Relaxed structures from a DFT study of Ni(CH3C(O)CHC(CH2)O) adsorbed on Ni/Si-terminated NiSi(010) (axes b < a < c)

They can include metastable forms and reference structures, such as a clean host or a free molecule. Learned potentials proposed many of the starting structures, and made any amorphous part.

A slab (C5H6Ni41O2Si40), relaxed in rev-vdW-DF2 with the first 32 atoms held:
94
Lattice="11.2008 0 0 -5.6004 10.3126 0 0 0 25" pbc="T T F"
Ni 1.742 0.04 6
Ni 7.342 0.04 6
Si -0.473 0.931 6
Si 5.128 0.931 6
Ni 1.058 2.618 6
Ni 6.659 2.618 6
Si 3.273 3.509 6
Si 8.873 3.509 6
Ni 1.742 5.196 6
Ni 7.343 5.196 6
Si -0.473 6.087 6
Si 5.128 6.087 6
Ni 1.058 7.774 6
Ni 6.659 7.774 6
Si -2.328 8.666 6
Si 3.273 8.666 6
Si 2.328 1.647 7.682
Si 7.928 1.647 7.682
Ni -1.058 2.538 7.682
Ni 4.542 2.538 7.682
Si 0.473 4.225 7.682
Si 6.073 4.225 7.682
Ni -1.742 5.117 7.682
Ni 3.858 5.117 7.682
Si -3.273 6.803 7.682
Si 2.328 6.803 7.682
Ni -1.058 7.695 7.682
Ni 4.542 7.695 7.682
Si 0.473 9.382 7.682
Si 6.073 9.382 7.682
Ni -1.742 10.273 7.682
Ni 3.858 10.273 7.682
Ni 6.667 2.621 9.347
Si 3.227 3.531 9.289
Ni 1.738 5.22 9.343
Ni 7.365 5.207 9.313
Si -0.455 6.131 9.332
Si 5.143 6.098 9.339
Ni 1.721 0.039 9.413
Ni 7.353 0.046 9.369
Si -0.507 0.938 9.377
Si 5.152 0.89 9.363
Ni 1.036 2.613 9.357
Si 8.874 3.481 9.353
Ni 1.066 7.802 9.379
Ni 6.655 7.799 9.375
Si -2.311 8.693 9.389
Si 3.265 8.666 9.355
Ni 4.56 2.582 10.87
Ni -1.729 5.117 10.931
Si 2.398 1.678 10.99
Si 0.451 4.192 10.989
Si 6.084 4.269 10.972
Ni 3.884 5.086 11.002
Si -3.241 6.798 11.001
Ni 4.494 7.662 11.04
Si 7.914 1.663 11.07
Ni -1.104 2.525 11.109
Si 2.306 6.746 11.067
Ni -1.072 7.668 11.086
Si 0.492 9.372 11.082
Si 5.965 9.396 11.059
Ni -1.697 10.282 11.101
Ni 3.815 10.275 11.084
Ni 1.703 0.122 12.474
Ni 1.105 2.642 12.522
Ni 6.601 7.771 12.49
Ni 6.716 2.796 12.559
Ni 1.762 5.113 12.551
Ni 7.343 5.263 12.555
Si 3.129 8.621 12.59
Ni 7.292 0.168 12.676
Si 3.288 3.39 12.724
Si 8.898 3.634 12.732
Si -0.401 5.869 12.68
Si 5.185 6.018 12.659
Ni 1.051 7.698 12.657
Si -2.566 8.631 12.678
Si -0.438 0.958 12.771
Si 5.025 1.339 12.764
Ni -0.59 9.478 13.232
O 3.562 8.754 14.247
C 9.932 0.688 14.53
C 3.186 10.054 14.503
O 0.456 8.41 14.589
C 7.475 0.103 14.83
H 9.652 1.672 14.932
C 0.679 9.596 15.079
H 10.73 0.254 15.157
H 7.372 1.127 15.199
H 5.26 0.824 16.213
H -1.181 9.55 16.165
C -0.204 10.046 16.217
H 0.285 9.772 17.168

A slab (C5H6Ni41O2Si40), relaxed in rev-vdW-DF2 with the first 32 atoms held:
94
Lattice="11.2008 0 0 -5.6004 10.3126 0 0 0 25" pbc="T T F"
Ni 1.742 0.04 6
Ni 7.342 0.04 6
Si -0.473 0.931 6
Si 5.128 0.931 6
Ni 1.058 2.618 6
Ni 6.659 2.618 6
Si 3.273 3.509 6
Si 8.873 3.509 6
Ni 1.742 5.196 6
Ni 7.343 5.196 6
Si -0.473 6.087 6
Si 5.128 6.087 6
Ni 1.058 7.774 6
Ni 6.659 7.774 6
Si -2.328 8.666 6
Si 3.273 8.666 6
Si 2.328 1.647 7.682
Si 7.928 1.647 7.682
Ni -1.058 2.538 7.682
Ni 4.542 2.538 7.682
Si 0.473 4.225 7.682
Si 6.073 4.225 7.682
Ni -1.742 5.117 7.682
Ni 3.858 5.117 7.682
Si -3.273 6.803 7.682
Si 2.328 6.803 7.682
Ni -1.058 7.695 7.682
Ni 4.542 7.695 7.682
Si 0.473 9.382 7.682
Si 6.073 9.382 7.682
Ni -1.742 10.273 7.682
Ni 3.858 10.273 7.682
Ni 1.75 0.044 9.331
Ni 7.364 0.031 9.335
Si 5.173 0.929 9.31
Si -0.465 0.957 9.336
Ni 1.038 2.641 9.338
Si 3.25 3.537 9.339
Ni 6.673 2.628 9.362
Si 8.893 3.522 9.376
Ni 1.737 5.216 9.389
Ni 7.351 5.204 9.361
Si -0.475 6.101 9.376
Si 5.111 6.123 9.375
Ni 1.068 7.779 9.379
Ni 6.655 7.796 9.374
Si 3.297 8.64 9.384
Si -2.308 8.659 9.368
Si 5.975 4.213 10.95
Si 2.324 1.637 10.978
Si 7.948 1.635 11.025
Ni 4.5 2.499 10.957
Si -3.173 6.825 10.952
Si 0.478 9.412 11.031
Si 6.047 9.415 11.017
Ni -1.714 10.29 10.956
Ni 3.871 10.281 10.976
Ni -1.087 2.518 11.102
Si 0.464 4.181 11.054
Ni -1.677 5.083 11.085
Ni 3.874 5.129 11.08
Si 2.365 6.838 11.069
Ni -1.027 7.711 11.105
Ni 4.534 7.703 11.168
Ni 7.314 5.21 12.344
Ni 1.715 0.112 12.55
Ni 6.593 2.65 12.451
Ni 1.819 5.181 12.519
Ni 6.768 7.853 12.477
Ni 7.311 0.126 12.592
Ni 1.064 2.587 12.562
Si 3.187 3.392 12.617
Ni 1.142 7.901 12.603
Si -0.447 0.864 12.717
Si 5.136 0.902 12.715
Si 8.734 3.465 12.722
Si -0.184 6.08 12.666
Si 5.293 6.096 12.717
Si 3.262 8.787 12.761
Si -2.276 8.921 12.785
Ni -2.191 6.758 13.198
O 5.003 5.863 14.394
C 8.946 3.746 14.65
O -3.121 5.985 14.687
H -1.261 4.166 14.87
C 7.861 4.742 14.909
H 8.788 2.793 15.173
C 5.332 4.893 15.265
H 3.341 4.115 15.433
C 6.574 4.316 15.416
H 6.593 3.418 16.039
C 4.164 4.45 16.086
H 3.782 5.312 16.657
H 4.43 3.647 16.782

A slab (C5H6Ni41O2Si40), relaxed in rev-vdW-DF2 with the first 32 atoms held:
94
Lattice="11.2008 0 0 -5.6004 10.3126 0 0 0 25" pbc="T T F"
Ni 1.742 0.04 6
Ni 7.342 0.04 6
Si -0.473 0.931 6
Si 5.128 0.931 6
Ni 1.058 2.618 6
Ni 6.659 2.618 6
Si 3.273 3.509 6
Si 8.873 3.509 6
Ni 1.742 5.196 6
Ni 7.343 5.196 6
Si -0.473 6.087 6
Si 5.128 6.087 6
Ni 1.058 7.774 6
Ni 6.659 7.774 6
Si -2.328 8.666 6
Si 3.273 8.666 6
Si 2.328 1.647 7.682
Si 7.928 1.647 7.682
Ni -1.058 2.538 7.682
Ni 4.542 2.538 7.682
Si 0.473 4.225 7.682
Si 6.073 4.225 7.682
Ni -1.742 5.117 7.682
Ni 3.858 5.117 7.682
Si -3.273 6.803 7.682
Si 2.328 6.803 7.682
Ni -1.058 7.695 7.682
Ni 4.542 7.695 7.682
Si 0.473 9.382 7.682
Si 6.073 9.382 7.682
Ni -1.742 10.273 7.682
Ni 3.858 10.273 7.682
Ni 1.788 0.035 9.343
Si -0.389 0.928 9.27
Si 8.809 3.548 9.282
Si 3.23 8.634 9.315
Ni 7.311 0.038 9.373
Si 5.096 0.926 9.388
Ni 1.097 2.645 9.358
Ni 6.615 2.626 9.354
Si 3.3 3.515 9.375
Ni 1.755 5.207 9.352
Ni 7.323 5.229 9.386
Si -0.493 6.145 9.364
Si 5.133 6.069 9.368
Ni 1.04 7.793 9.368
Ni 6.677 7.781 9.395
Si -2.288 8.672 9.398
Ni -1.057 2.555 10.801
Ni 3.883 10.255 10.83
Si 8.02 1.69 10.924
Si 0.401 4.286 10.969
Ni -1.76 5.152 10.988
Si 2.357 6.795 11.019
Ni 4.527 7.667 10.995
Si 6.008 9.41 10.973
Si 2.299 1.571 11.057
Ni 4.504 2.491 11.119
Si 6.063 4.168 11.067
Ni 3.879 5.102 11.085
Si -3.27 6.827 11.108
Si 0.499 9.366 11.109
Ni -1.114 7.746 11.167
Ni -1.694 10.28 11.166
Ni 7.588 0.116 12.473
Ni 0.84 2.634 12.463
Si 2.919 3.474 12.519
Ni 6.597 7.884 12.531
Ni 1.481 0.142 12.59
Ni 6.899 2.659 12.579
Ni 7.376 5.163 12.577
Ni 1.643 5.265 12.551
Ni 1.109 7.773 12.575
Si 5.442 0.943 12.68
Si 10.48 0.94 12.668
Si 9.046 3.46 12.668
Si -0.464 6.074 12.701
Si 5.229 6.15 12.741
Si 3.258 8.585 12.684
Si -2.525 8.802 12.804
Ni 4.921 4.011 13.28
O 5.053 0.577 14.278
C -1.988 9.072 14.697
C 3.908 0.196 14.851
H -1.086 8.47 14.888
O 4.39 3.125 14.984
H -2.823 8.732 15.324
C 3.133 1.14 15.492
C 3.428 2.55 15.574
H 1.81 3.919 15.675
H 2.246 0.79 16.021
C 2.497 3.415 16.381
H 3.07 4.2 16.892
H 1.896 2.846 17.1

A slab (C5H6Ni41O2Si40), relaxed in rev-vdW-DF2 with the first 32 atoms held:
94
Lattice="11.2008 0 0 -5.6004 10.3126 0 0 0 25" pbc="T T F"
Ni 1.742 0.04 6
Ni 7.342 0.04 6
Si -0.473 0.931 6
Si 5.128 0.931 6
Ni 1.058 2.618 6
Ni 6.659 2.618 6
Si 3.273 3.509 6
Si 8.873 3.509 6
Ni 1.742 5.196 6
Ni 7.343 5.196 6
Si -0.473 6.087 6
Si 5.128 6.087 6
Ni 1.058 7.774 6
Ni 6.659 7.774 6
Si -2.328 8.666 6
Si 3.273 8.666 6
Si 2.328 1.647 7.682
Si 7.928 1.647 7.682
Ni -1.058 2.538 7.682
Ni 4.542 2.538 7.682
Si 0.473 4.225 7.682
Si 6.073 4.225 7.682
Ni -1.742 5.117 7.682
Ni 3.858 5.117 7.682
Si -3.273 6.803 7.682
Si 2.328 6.803 7.682
Ni -1.058 7.695 7.682
Ni 4.542 7.695 7.682
Si 0.473 9.382 7.682
Si 6.073 9.382 7.682
Ni -1.742 10.273 7.682
Ni 3.858 10.273 7.682
Ni 6.646 2.635 9.347
Si -0.476 6.075 9.343
Ni 1.045 7.768 9.314
Ni 6.64 7.79 9.314
Si -2.345 8.678 9.337
Si 3.243 8.69 9.326
Ni 1.758 0.065 9.371
Ni 7.33 0.058 9.386
Si 5.118 0.942 9.363
Si -0.46 0.975 9.372
Ni 1.09 2.635 9.42
Si 3.314 3.514 9.388
Si 8.886 3.522 9.387
Ni 1.755 5.184 9.355
Ni 7.343 5.2 9.37
Si 5.125 6.069 9.361
Ni 4.521 7.711 10.946
Si 7.957 1.67 10.977
Si 6.04 4.234 11.042
Si 0.437 4.278 11.03
Si -3.29 6.845 10.989
Si 2.339 6.794 10.99
Ni -1.098 7.653 10.991
Si 0.42 9.299 10.978
Si 6.057 9.375 11.002
Ni 3.899 10.259 11.012
Si 2.427 1.66 11.073
Ni 4.577 2.512 11.109
Ni -1.07 2.575 11.113
Ni 3.88 5.111 11.103
Ni -1.739 5.155 11.072
Ni -1.713 10.243 11.07
Ni 1.76 10.244 12.426
Ni 1.798 0.025 12.517
Ni 1.107 2.708 12.488
Ni 7.225 5.358 12.526
Ni 1.064 7.769 12.547
Si -0.234 0.903 12.65
Ni 6.721 2.686 12.577
Ni 1.718 5.266 12.559
Ni 6.65 7.836 12.567
Si 5.303 0.85 12.655
Si 5.06 6.227 12.731
Si 3.231 8.522 12.708
Si -2.378 8.58 12.687
Si 3.229 3.54 12.793
Si -0.434 6.086 12.769
Si 8.842 3.824 12.866
Ni 8.891 1.565 13.112
O 5.003 1.095 14.335
C 5.257 2.442 14.525
C 4.019 3.262 14.566
O 8.868 3.502 14.596
C 7.898 2.446 14.689
C 6.521 3.01 14.67
H 6.5 4.08 14.904
H 4.185 4.25 15.017
H 3.247 2.728 15.142
H 9.226 0.991 15.642
H 7.473 0.638 15.78
C 8.228 1.436 15.77
H 8.212 1.957 16.745

A slab (C5H6Ni41O2Si40), relaxed in rev-vdW-DF2 with the first 32 atoms held:
94
Lattice="11.2008 0 0 -5.6004 10.3126 0 0 0 25" pbc="T T F"
Ni 1.742 0.04 6
Ni 7.342 0.04 6
Si -0.473 0.931 6
Si 5.128 0.931 6
Ni 1.058 2.618 6
Ni 6.659 2.618 6
Si 3.273 3.509 6
Si 8.873 3.509 6
Ni 1.742 5.196 6
Ni 7.343 5.196 6
Si -0.473 6.087 6
Si 5.128 6.087 6
Ni 1.058 7.774 6
Ni 6.659 7.774 6
Si -2.328 8.666 6
Si 3.273 8.666 6
Si 2.328 1.647 7.682
Si 7.928 1.647 7.682
Ni -1.058 2.538 7.682
Ni 4.542 2.538 7.682
Si 0.473 4.225 7.682
Si 6.073 4.225 7.682
Ni -1.742 5.117 7.682
Ni 3.858 5.117 7.682
Si -3.273 6.803 7.682
Si 2.328 6.803 7.682
Ni -1.058 7.695 7.682
Ni 4.542 7.695 7.682
Si 0.473 9.382 7.682
Si 6.073 9.382 7.682
Ni -1.742 10.273 7.682
Ni 3.858 10.273 7.682
Si -0.436 0.917 9.324
Ni 6.623 2.631 9.341
Si 8.802 3.492 9.281
Ni 1.788 5.191 9.335
Si -0.388 6.106 9.268
Ni 6.635 7.784 9.349
Si -2.333 8.716 9.335
Ni 1.747 0.056 9.377
Ni 7.337 0.062 9.406
Si 5.111 0.947 9.374
Ni 1.093 2.634 9.395
Si 3.303 3.503 9.373
Ni 7.318 5.208 9.354
Si 5.12 6.083 9.361
Ni 1.087 7.802 9.38
Si 3.272 8.644 9.383
Ni -1.725 5.132 10.791
Ni -1.067 2.543 10.867
Si -3.204 6.847 10.94
Ni -1.04 7.71 10.916
Si 7.961 1.741 11.04
Si 0.423 4.312 11.005
Si 6.011 9.348 11.02
Ni 3.854 10.278 11.002
Si 2.325 1.633 11.104
Ni 4.506 2.552 11.125
Si 6.173 4.123 11.115
Ni 3.948 5.067 11.088
Si 2.277 6.648 11.073
Ni 4.508 7.639 11.106
Si 0.456 9.392 11.062
Ni -1.699 10.301 11.096
Ni 1.722 0 12.533
Ni 7.354 0.143 12.502
Ni 0.88 2.676 12.489
Ni 7.61 5.262 12.5
Ni 1.01 7.752 12.535
Ni 6.766 7.819 12.529
Si 2.987 3.573 12.624
Si 5.47 6.023 12.616
Si -0.408 0.848 12.654
Si 5.264 1.01 12.721
Si 9.105 3.528 12.663
Si -0.769 6.12 12.688
Si -2.307 8.606 12.678
Si 3.165 8.777 12.708
Ni 6.922 2.721 12.784
Ni 1.37 5.227 12.818
Ni 3.384 6.61 13.184
O 5.916 3.344 14.461
C 4.626 1.343 14.554
C 4.778 2.816 14.625
C 3.569 3.639 14.575
H 3.606 0.985 14.742
O 2.456 5.741 14.684
H 2.692 3.149 15.033
C 3.55 5.09 14.952
H 5.351 0.837 15.208
H 5.51 5.324 15.818
C 4.471 5.622 16.009
H 4.387 6.713 16.078
H 4.168 5.179 16.976
